Relaxed crystal structures

MgS3 (Fdd2), relaxed in r2SCAN:
{"group": "Fdd2", "cell": {"a": 7, "b": 12.445, "c": 7.5}, "sites": [["Mg", "8a", 0, 0, 0], ["S", "8a", 0, 0, 0.5582], ["S", "16b", 0.2708, 0.0349, 0.2283]]}

ZnS3 (Fdd2), relaxed in r2SCAN:
{"group": "Fdd2", "cell": {"a": 6.711, "b": 11.002, "c": 9.053}, "sites": [["Zn", "8a", 0, 0, 0], ["S", "8a", 0, 0, 0.5536], ["S", "16b", 0.2543, 0.041, 0.1835]]}

MgS (P63mc), relaxed in PBEsol:
{"group": "P6_3mc", "cell": {"a": 4.027, "c": 6.422}, "sites": [["Mg", "2b", "1/3", "2/3", 0], ["S", "2b", "1/3", "2/3", 0.3819]]}

MgS (P3m1), relaxed in r2SCAN:
{"group": "P3m1", "cell": {"a": 3.947, "c": 12.93}, "sites": [["S", "1a", 0, 0, 0], ["Mg", "1c", "2/3", "1/3", 0.0713], ["S", "1b", "1/3", "2/3", 0.2286], ["Mg", "1a", 0, 0, 0.3024], ["S", "1a", 0, 0, 0.49], ["Mg", "1b", "1/3", "2/3", 0.5569], ["S", "1b", "1/3", "2/3", 0.7448], ["Mg", "1a", 0, 0, 0.8118]]}

MgS (R3m), relaxed in r2SCAN:
{"group": "R3m", "cell": {"a": 4.015, "c": 39.013}, "sites": [["Mg", "3a", 0, 0, 0], ["Mg", "3a", 0, 0, 0.1662], ["Mg", "3a", 0, 0, 0.4164], ["Mg", "3a", 0, 0, 0.5831], ["S", "3a", 0, 0, 0.1033], ["S", "3a", 0, 0, 0.3536], ["S", "3a", 0, 0, 0.5201], ["S", "3a", 0, 0, 0.937]]}

MgS (P63mc), relaxed in r2SCAN:
{"group": "P6_3mc", "cell": {"a": 4.014, "c": 13.01}, "sites": [["Mg", "2a", 0, 0, 0], ["S", "2a", 0, 0, 0.1889], ["Mg", "2b", "1/3", "2/3", 0.2508], ["S", "2b", "1/3", "2/3", 0.4392]]}
